Relaxed structures from a DFT study of Ir on Ru's site at the prismatic ⟨a⟩ edge dislocation in Ru (P63/mmc)

They can include metastable forms and reference structures, such as a clean host or a free molecule. Learned potentials proposed many of the starting structures, and made any amorphous part.

The defect in the dipole's cell (IrRu647), relaxed in PBEsol with the first 420 atoms held:
648
Lattice="36.5623 0 0 1.2785 27.9945 0 0 0 8.4954" pbc="T T T"
Ru 16.396 1.511 0.001
Ru 13.59 1.647 0.001
Ru 35.95 1.571 0.001
Ru 2.203 1.706 0.001
Ru 5.069 1.844 0.001
Ru 10.767 1.772 0.001
Ru 7.897 1.909 0.001
Ru 20.654 3.629 0.001
Ru 17.89 3.741 0.001
Ru 31.65 3.666 0.001
Ru 34.426 3.784 0.001
Ru 0.657 3.914 0.001
Ru 15.121 3.865 0.001
Ru 12.313 3.998 0.001
Ru 3.474 4.056 0.001
Ru 9.509 4.143 0.001
Ru 6.395 4.243 0.001
Ru 22.066 5.915 0.001
Ru 24.777 5.869 0.001
Ru 27.488 5.876 0.001
Ru 30.207 5.932 0.001
Ru 19.352 6 0.001
Ru 32.933 6.026 0.001
Ru 16.627 6.112 0.001
Ru 35.669 6.143 0.001
Ru 13.882 6.231 0.001
Ru 1.887 6.271 0.001
Ru 4.671 6.44 0
Ru 8.126 6.424 0.002
Ru 11.076 6.373 0.001
Ru 23.445 8.224 0.001
Ru 26.122 8.202 0.002
Ru 28.802 8.229 0.001
Ru 20.774 8.295 0.001
Ru 31.477 8.304 0.001
Ru 18.115 8.397 0.001
Ru 34.137 8.417 0.001
Ru 15.479 8.521 0.001
Ru 36.764 8.554 0.001
Ru 2.775 8.739 0.001
Ru 12.884 8.674 0.001
Ru 5.314 8.927 0
Ru 10.343 8.872 0.001
Ru 7.816 8.973 0
Ru 24.787 10.545 0.002
Ru 27.44 10.544 0.001
Ru 22.142 10.601 0.001
Ru 30.089 10.6 0.002
Ru 19.509 10.702 0.001
Ru 32.725 10.705 0.001
Ru 16.89 10.828 0.001
Ru 35.343 10.842 0.001
Ru 1.378 11.002 0.001
Ru 14.286 10.968 0.001
Ru 11.699 11.111 0
Ru 3.963 11.15 0
Ru 9.12 11.232 0
Ru 6.54 11.268 0
Ru 20.863 13.015 0.002
Ru 18.256 13.143 0.001
Ru 33.964 13.14 0.001
Ru 15.657 13.281 0.001
Ru 36.562 13.297 0.001
Ru 2.6 13.446 0.001
Ru 13.059 13.422 0.001
Ru 10.453 13.534 0
Ru 5.211 13.555 0
Ru 7.834 13.588 0
Ru 17.01 15.596 0.001
Ru 1.245 15.732 0.001
Ru 14.404 15.726 0.001
Ru 3.868 15.844 0.001
Ru 11.784 15.834 0.001
Ru 6.508 15.903 0
Ru 9.151 15.898 0
Ru 15.769 18.034 0.001
Ru 2.503 18.141 0.001
Ru 13.133 18.141 0.001
Ru 5.159 18.216 0.001
Ru 7.822 18.243 0
Ru 10.483 18.217 0.001
Ru 14.523 20.439 0.001
Ru 3.776 20.514 0.001
Ru 11.845 20.524 0.001
Ru 6.469 20.566 0.001
Ru 9.158 20.57 0.001
Ru 15.982 22.708 0.001
Ru 2.343 22.786 0.001
Ru 13.249 22.813 0.001
Ru 5.077 22.868 0.001
Ru 7.804 22.904 0.001
Ru 10.526 22.884 0.001
Ru 3.651 25.136 0.001
Ru 14.694 25.067 0.001
Ru 6.417 25.216 0.001
Ru 9.171 25.229 0.001
Ru 11.925 25.176 0.001
Ru 16.175 27.292 0.001
Ru 2.173 27.36 0.001
Ru 13.38 27.418 0.001
Ru 4.981 27.483 0.001
Ru 10.567 27.534 0.001
Ru 7.786 27.562 0.001
Ru 17.763 0.703 2.125
Ru 14.957 0.839 2.125
Ru 0.827 0.902 2.125
Ru 3.659 1.037 2.125
Ru 12.157 0.965 2.125
Ru 6.496 1.134 2.125
Ru 9.307 1.102 2.125
Ru 19.245 2.928 2.125
Ru 16.472 3.05 2.125
Ru 33.07 2.978 2.125
Ru 35.86 3.106 2.125
Ru 2.108 3.243 2.125
Ru 13.678 3.187 2.125
Ru 10.872 3.315 2.124
Ru 4.968 3.399 2.125
Ru 7.934 3.515 2.124
Ru 23.413 5.112 2.125
Ru 26.134 5.093 2.125
Ru 28.861 5.13 2.125
Ru 20.689 5.183 2.125
Ru 31.595 5.213 2.125
Ru 17.957 5.288 2.125
Ru 34.339 5.323 2.125
Ru 0.541 5.446 2.125
Ru 15.217 5.404 2.125
Ru 12.43 5.527 2.125
Ru 3.346 5.568 2.125
Ru 6.318 5.638 2.125
Ru 9.603 5.611 2.124
Ru 24.779 7.427 2.125
Ru 27.469 7.432 2.125
Ru 22.092 7.472 2.125
Ru 30.161 7.484 2.125
Ru 19.414 7.556 2.125
Ru 32.845 7.577 2.125
Ru 16.748 7.666 2.125
Ru 35.508 7.695 2.125
Ru 1.57 7.84 2.125
Ru 14.112 7.795 2.125
Ru 4.108 8.04 2.125
Ru 6.596 8.019 2.122
Ru 11.534 7.96 2.124
Ru 9.025 8.075 2.125
Ru 23.453 9.779 2.125
Ru 26.115 9.755 2.125
Ru 28.778 9.782 2.125
Ru 20.803 9.855 2.125
Ru 31.433 9.858 2.125
Ru 18.169 9.961 2.125
Ru 34.069 9.974 2.125
Ru 15.552 10.085 2.125
Ru 36.681 10.11 2.125
Ru 12.957 10.219 2.124
Ru 2.706 10.267 2.124
Ru 5.28 10.43 2.124
Ru 10.38 10.374 2.124
Ru 7.823 10.495 2.124
Ru 24.786 12.099 2.125
Ru 22.152 12.162 2.125
Ru 19.533 12.269 2.125
Ru 32.691 12.267 2.125
Ru 16.926 12.399 2.125
Ru 35.298 12.409 2.125
Ru 14.328 12.541 2.125
Ru 1.331 12.571 2.125
Ru 3.927 12.704 2.124
Ru 11.735 12.678 2.124
Ru 6.529 12.803 2.124
Ru 9.135 12.777 2.124
Ru 18.28 14.714 2.125
Ru 15.679 14.852 2.125
Ru 36.534 14.86 2.125
Ru 2.579 14.997 2.124
Ru 13.073 14.981 2.124
Ru 5.198 15.096 2.124
Ru 7.83 15.126 2.124
Ru 10.457 15.081 2.124
Ru 17.046 17.167 2.125
Ru 1.212 17.295 2.125
Ru 14.427 17.294 2.125
Ru 3.847 17.399 2.124
Ru 11.796 17.395 2.124
Ru 6.497 17.454 2.124
Ru 9.149 17.451 2.124
Ru 15.822 19.598 2.125
Ru 2.46 19.695 2.125
Ru 13.163 19.7 2.124
Ru 5.136 19.769 2.124
Ru 7.815 19.795 2.124
Ru 10.493 19.772 2.124
Ru 14.585 21.995 2.125
Ru 3.73 22.066 2.125
Ru 6.45 22.121 2.124
Ru 9.16 22.127 2.124
Ru 11.872 22.081 2.124
Ru 2.289 24.333 2.125
Ru 16.049 24.255 2.125
Ru 5.052 24.422 2.124
Ru 10.537 24.442 2.125
Ru 13.284 24.367 2.125
Ru 7.796 24.463 2.124
Ru 17.544 26.485 2.125
Ru 14.748 26.611 2.125
Ru 3.606 26.682 2.125
Ru 11.949 26.733 2.125
Ru 6.4 26.777 2.125
Ru 9.174 26.795 2.124
Ru 16.396 1.511 4.249
Ru 13.59 1.647 4.249
Ru 35.95 1.571 4.249
Ru 2.203 1.706 4.249
Ru 5.069 1.844 4.248
Ru 10.767 1.772 4.249
Ru 7.897 1.909 4.248
Ru 20.654 3.629 4.249
Ru 17.89 3.741 4.249
Ru 31.65 3.666 4.249
Ru 34.426 3.784 4.249
Ru 0.657 3.914 4.249
Ru 15.121 3.864 4.249
Ru 12.313 3.998 4.249
Ru 3.474 4.056 4.248
Ru 9.509 4.143 4.249
Ru 6.395 4.243 4.249
Ru 22.066 5.915 4.249
Ru 24.777 5.869 4.249
Ru 27.488 5.876 4.249
Ru 30.207 5.932 4.249
Ru 19.352 6 4.249
Ru 32.933 6.026 4.249
Ru 16.627 6.112 4.249
Ru 35.669 6.143 4.249
Ru 13.882 6.231 4.248
Ru 1.887 6.271 4.248
Ru 4.671 6.439 4.248
Ru 8.126 6.424 4.25
Ru 11.076 6.373 4.249
Ru 23.445 8.224 4.249
Ru 26.122 8.202 4.249
Ru 28.802 8.229 4.249
Ru 20.774 8.295 4.249
Ru 31.477 8.304 4.249
Ru 18.115 8.397 4.249
Ru 34.137 8.417 4.249
Ru 15.479 8.521 4.249
Ru 36.764 8.554 4.249
Ru 2.775 8.739 4.248
Ru 12.884 8.674 4.248
Ru 5.314 8.927 4.248
Ru 10.343 8.872 4.249
Ru 7.816 8.973 4.247
Ru 24.787 10.545 4.249
Ru 27.44 10.544 4.249
Ru 22.142 10.601 4.249
Ru 30.089 10.6 4.249
Ru 19.509 10.702 4.249
Ru 32.725 10.705 4.249
Ru 16.89 10.828 4.249
Ru 35.343 10.842 4.249
Ru 1.378 11.002 4.248
Ru 14.286 10.968 4.249
Ru 11.699 11.111 4.248
Ru 3.963 11.15 4.248
Ru 9.12 11.232 4.248
Ru 6.54 11.268 4.248
Ru 20.863 13.015 4.249
Ru 18.256 13.143 4.249
Ru 33.964 13.14 4.249
Ru 15.657 13.281 4.249
Ru 36.562 13.297 4.249
Ru 2.6 13.446 4.248
Ru 13.059 13.422 4.248
Ru 10.453 13.534 4.248
Ru 5.211 13.555 4.248
Ru 7.834 13.588 4.248
Ru 17.01 15.596 4.249
Ru 1.245 15.732 4.248
Ru 14.404 15.726 4.248
Ru 3.868 15.844 4.248
Ru 11.784 15.834 4.248
Ru 6.508 15.903 4.248
Ru 9.151 15.898 4.248
Ru 15.769 18.034 4.249
Ru 2.503 18.141 4.248
Ru 13.133 18.141 4.248
Ru 5.159 18.216 4.248
Ru 7.822 18.243 4.248
Ru 10.483 18.217 4.248
Ru 14.523 20.439 4.248
Ru 3.776 20.514 4.248
Ru 11.845 20.524 4.248
Ru 6.469 20.566 4.248
Ru 9.158 20.57 4.248
Ru 15.982 22.708 4.249
Ru 2.343 22.786 4.249
Ru 13.249 22.813 4.248
Ru 5.077 22.868 4.248
Ru 7.804 22.904 4.248
Ru 10.526 22.884 4.248
Ru 3.651 25.136 4.249
Ru 14.694 25.067 4.249
Ru 6.417 25.216 4.248
Ru 9.171 25.229 4.248
Ru 11.925 25.176 4.248
Ru 16.175 27.292 4.249
Ru 2.173 27.36 4.249
Ru 13.38 27.418 4.249
Ru 4.981 27.483 4.249
Ru 10.567 27.534 4.248
Ru 7.786 27.562 4.248
Ru 17.763 0.703 6.373
Ru 14.957 0.839 6.372
Ru 0.827 0.902 6.372
Ru 3.659 1.037 6.372
Ru 12.157 0.965 6.373
Ru 6.496 1.134 6.372
Ru 9.307 1.102 6.372
Ru 19.245 2.928 6.373
Ru 16.472 3.05 6.373
Ru 33.07 2.978 6.373
Ru 35.86 3.106 6.372
Ru 2.108 3.243 6.372
Ru 13.678 3.187 6.373
Ru 10.872 3.315 6.372
Ru 4.968 3.399 6.372
Ru 7.934 3.515 6.372
Ru 23.413 5.112 6.373
Ru 26.134 5.093 6.373
Ru 28.861 5.13 6.373
Ru 20.689 5.183 6.373
Ru 31.595 5.213 6.373
Ru 17.957 5.288 6.373
Ru 34.339 5.323 6.372
Ru 0.541 5.446 6.372
Ru 15.217 5.404 6.373
Ru 12.43 5.527 6.373
Ru 3.346 5.568 6.373
Ru 6.318 5.638 6.373
Ru 9.602 5.611 6.372
Ru 24.779 7.427 6.373
Ru 27.469 7.432 6.373
Ru 22.092 7.472 6.373
Ru 30.161 7.484 6.373
Ru 19.414 7.556 6.373
Ru 32.845 7.577 6.372
Ru 16.748 7.666 6.373
Ru 35.508 7.695 6.373
Ru 1.57 7.84 6.373
Ru 14.112 7.795 6.372
Ru 4.108 8.04 6.372
Ru 6.596 8.019 6.37
Ru 11.534 7.96 6.372
Ru 9.025 8.075 6.372
Ru 23.453 9.779 6.373
Ru 26.115 9.755 6.373
Ru 28.778 9.782 6.373
Ru 20.803 9.855 6.373
Ru 31.433 9.858 6.373
Ru 18.169 9.961 6.373
Ru 34.069 9.974 6.373
Ru 15.552 10.085 6.372
Ru 36.681 10.11 6.372
Ru 12.957 10.219 6.372
Ru 2.706 10.267 6.372
Ru 5.28 10.43 6.371
Ru 10.38 10.374 6.372
Ru 7.823 10.495 6.371
Ru 24.786 12.099 6.373
Ru 22.152 12.162 6.373
Ru 19.533 12.269 6.373
Ru 32.691 12.267 6.373
Ru 16.926 12.399 6.372
Ru 35.298 12.409 6.372
Ru 14.328 12.541 6.372
Ru 1.331 12.571 6.372
Ru 3.927 12.704 6.372
Ru 11.735 12.678 6.372
Ru 6.529 12.803 6.371
Ru 9.135 12.777 6.371
Ru 18.28 14.714 6.372
Ru 15.679 14.852 6.372
Ru 36.534 14.86 6.372
Ru 2.579 14.997 6.372
Ru 13.073 14.981 6.372
Ru 5.198 15.096 6.371
Ru 7.83 15.126 6.372
Ru 10.457 15.081 6.371
Ru 17.046 17.167 6.372
Ru 1.212 17.295 6.372
Ru 14.427 17.294 6.372
Ru 3.847 17.399 6.372
Ru 11.796 17.395 6.372
Ru 6.497 17.454 6.372
Ru 9.149 17.451 6.372
Ru 15.822 19.598 6.372
Ru 2.46 19.695 6.372
Ru 13.163 19.7 6.372
Ru 5.136 19.769 6.372
Ru 7.815 19.795 6.372
Ru 10.493 19.772 6.372
Ru 14.585 21.995 6.372
Ru 3.73 22.066 6.372
Ru 6.45 22.121 6.372
Ru 9.16 22.127 6.372
Ru 11.872 22.081 6.372
Ru 2.289 24.333 6.372
Ru 16.049 24.255 6.372
Ru 5.052 24.422 6.372
Ru 10.537 24.442 6.372
Ru 13.284 24.367 6.372
Ru 7.796 24.463 6.372
Ru 17.544 26.485 6.372
Ru 14.748 26.611 6.372
Ru 3.606 26.682 6.372
Ru 11.949 26.733 6.372
Ru 6.4 26.777 6.372
Ru 9.174 26.795 6.372
Ru 24.766 1.204 0.002
Ru 27.54 1.223 0.002
Ru 21.986 1.265 0.002
Ru 30.338 1.32 0.002
Ru 19.191 1.384 0.001
Ru 33.139 1.44 0.001
Ru 26.142 3.535 0.002
Ru 23.401 3.554 0.001
Ru 28.888 3.576 0.002
Ru 23.479 12.915 0.002
Ru 26.107 12.871 0.001
Ru 28.738 12.902 0.002
Ru 31.357 13.002 0.001
Ru 24.8 15.216 0.002
Ru 27.407 15.195 0.002
Ru 22.201 15.316 0.002
Ru 30.01 15.291 0.002
Ru 32.605 15.429 0.001
Ru 19.608 15.453 0.001
Ru 35.2 15.59 0.001
Ru 26.112 17.505 0.002
Ru 23.556 17.62 0.002
Ru 28.656 17.571 0.002
Ru 31.229 17.733 0.002
Ru 20.979 17.774 0.002
Ru 18.385 17.91 0.001
Ru 33.817 17.889 0.001
Ru 36.43 18.025 0.001
Ru 24.909 19.917 0.001
Ru 27.335 19.941 0.002
Ru 22.403 20.035 0.002
Ru 29.825 19.962 0.001
Ru 19.825 20.2 0.001
Ru 32.367 20.156 0.002
Ru 17.189 20.329 0.001
Ru 34.99 20.304 0.001
Ru 1.092 20.422 0.001
Ru 24.314 22.385 0.002
Ir 27.632 22.38 0.001
Ru 30.589 22.43 0.001
Ru 21.515 22.468 0.002
Ru 18.721 22.591 0.001
Ru 33.39 22.553 0.002
Ru 36.161 22.676 0.002
Ru 25.991 24.487 0.003
Ru 28.994 24.616 0.002
Ru 23.07 24.684 0.002
Ru 20.26 24.807 0.001
Ru 31.825 24.757 0.002
Ru 17.467 24.945 0.001
Ru 34.643 24.892 0.002
Ru 37.43 25.021 0.001
Ru 24.632 26.894 0.002
Ru 27.444 26.863 0.002
Ru 21.783 27.03 0.002
Ru 30.282 26.968 0.002
Ru 33.112 27.095 0.002
Ru 18.982 27.156 0.001
Ru 35.923 27.228 0.001
Ru 26.153 0.438 2.125
Ru 23.369 0.465 2.125
Ru 28.96 0.52 2.126
Ru 20.56 0.577 2.126
Ru 31.767 0.639 2.125
Ru 34.579 0.771 2.125
Ru 22.014 2.821 2.125
Ru 24.768 2.769 2.125
Ru 27.522 2.784 2.126
Ru 30.289 2.864 2.125
Ru 27.43 12.095 2.125
Ru 30.069 12.155 2.125
Ru 26.102 14.408 2.125
Ru 28.726 14.443 2.125
Ru 23.483 14.461 2.125
Ru 20.877 14.572 2.126
Ru 31.336 14.552 2.125
Ru 33.936 14.702 2.125
Ru 27.395 16.731 2.126
Ru 24.816 16.762 2.125
Ru 29.973 16.846 2.125
Ru 22.237 16.883 2.125
Ru 19.65 17.026 2.125
Ru 32.558 16.997 2.125
Ru 35.156 17.156 2.125
Ru 26.116 19.024 2.135
Ru 23.592 19.12 2.128
Ru 28.624 19.066 2.13
Ru 21.051 19.319 2.125
Ru 31.162 19.258 2.125
Ru 33.735 19.444 2.125
Ru 18.457 19.473 2.125
Ru 36.362 19.583 2.125
Ru 22.862 21.618 2.134
Ru 25.858 21.582 2.053
Ru 29.242 21.564 2.133
Ru 32.05 21.725 2.126
Ru 20.059 21.764 2.124
Ru 17.311 21.883 2.125
Ru 34.827 21.857 2.125
Ru 1.005 21.972 2.125
Ru 24.432 23.846 2.128
Ru 27.548 23.784 2.136
Ru 30.469 23.94 2.13
Ru 21.628 23.996 2.127
Ru 18.819 24.13 2.124
Ru 33.279 24.086 2.125
Ru 36.075 24.214 2.125
Ru 26.035 26.095 2.125
Ru 23.177 26.222 2.126
Ru 28.879 26.161 2.128
Ru 20.35 26.347 2.125
Ru 31.733 26.294 2.126
Ru 34.552 26.427 2.125
Ru 37.362 26.558 2.125
Ru 24.765 1.204 4.249
Ru 27.54 1.223 4.249
Ru 21.987 1.265 4.249
Ru 30.337 1.318 4.249
Ru 19.191 1.384 4.249
Ru 33.139 1.44 4.249
Ru 26.142 3.535 4.249
Ru 23.401 3.554 4.249
Ru 28.888 3.576 4.249
Ru 23.479 12.915 4.249
Ru 26.106 12.87 4.249
Ru 28.739 12.902 4.249
Ru 31.357 13.002 4.249
Ru 24.801 15.218 4.249
Ru 27.407 15.195 4.249
Ru 22.201 15.317 4.249
Ru 30.01 15.293 4.249
Ru 32.606 15.428 4.249
Ru 19.608 15.452 4.249
Ru 35.2 15.59 4.249
Ru 26.114 17.503 4.249
Ru 23.556 17.617 4.249
Ru 28.658 17.562 4.25
Ru 31.23 17.731 4.249
Ru 20.979 17.775 4.249
Ru 18.384 17.91 4.249
Ru 33.817 17.888 4.249
Ru 36.43 18.025 4.249
Ru 24.907 19.934 4.249
Ru 22.399 20.028 4.25
Ru 27.348 19.986 4.25
Ru 29.83 19.958 4.249
Ru 19.824 20.199 4.249
Ru 32.367 20.157 4.249
Ru 17.189 20.329 4.249
Ru 34.991 20.304 4.249
Ru 1.092 20.422 4.249
Ru 27.581 22.373 4.249
Ru 30.591 22.425 4.249
Ru 21.507 22.467 4.249
Ru 18.725 22.591 4.249
Ru 33.394 22.553 4.25
Ru 36.161 22.676 4.249
Ru 25.992 24.504 4.25
Ru 28.981 24.601 4.249
Ru 23.078 24.673 4.25
Ru 20.26 24.808 4.249
Ru 31.827 24.756 4.25
Ru 17.468 24.944 4.249
Ru 34.642 24.892 4.249
Ru 37.43 25.021 4.249
Ru 24.632 26.9 4.249
Ru 27.443 26.867 4.25
Ru 21.785 27.027 4.249
Ru 30.28 26.965 4.249
Ru 33.113 27.096 4.249
Ru 18.982 27.156 4.249
Ru 35.922 27.228 4.249
Ru 24.38 22.38 4.25
Ru 26.153 0.438 6.374
Ru 23.369 0.465 6.374
Ru 28.96 0.52 6.373
Ru 20.56 0.577 6.373
Ru 31.767 0.639 6.373
Ru 34.579 0.771 6.373
Ru 22.014 2.821 6.373
Ru 24.769 2.769 6.373
Ru 27.522 2.784 6.373
Ru 30.289 2.864 6.373
Ru 27.43 12.095 6.373
Ru 30.069 12.155 6.373
Ru 26.102 14.408 6.374
Ru 28.726 14.443 6.374
Ru 23.483 14.461 6.373
Ru 20.877 14.572 6.373
Ru 31.336 14.552 6.373
Ru 33.936 14.702 6.373
Ru 27.395 16.73 6.373
Ru 24.816 16.762 6.373
Ru 29.973 16.846 6.374
Ru 22.237 16.883 6.373
Ru 19.65 17.026 6.373
Ru 32.558 16.997 6.373
Ru 35.156 17.156 6.373
Ru 26.117 19.024 6.364
Ru 23.592 19.12 6.37
Ru 28.624 19.066 6.369
Ru 21.051 19.319 6.374
Ru 31.162 19.258 6.373
Ru 33.735 19.444 6.373
Ru 18.457 19.473 6.373
Ru 36.362 19.583 6.373
Ru 22.862 21.618 6.364
Ru 25.861 21.583 6.445
Ru 29.243 21.564 6.369
Ru 32.05 21.725 6.373
Ru 20.059 21.764 6.374
Ru 17.311 21.883 6.372
Ru 34.827 21.857 6.373
Ru 1.005 21.972 6.373
Ru 24.432 23.845 6.37
Ru 27.549 23.785 6.361
Ru 30.469 23.94 6.369
Ru 21.628 23.996 6.371
Ru 18.819 24.13 6.373
Ru 33.28 24.086 6.373
Ru 36.075 24.214 6.373
Ru 26.035 26.095 6.373
Ru 23.177 26.222 6.372
Ru 28.879 26.161 6.371
Ru 20.35 26.347 6.372
Ru 31.733 26.294 6.373
Ru 34.552 26.427 6.373
Ru 37.362 26.558 6.373
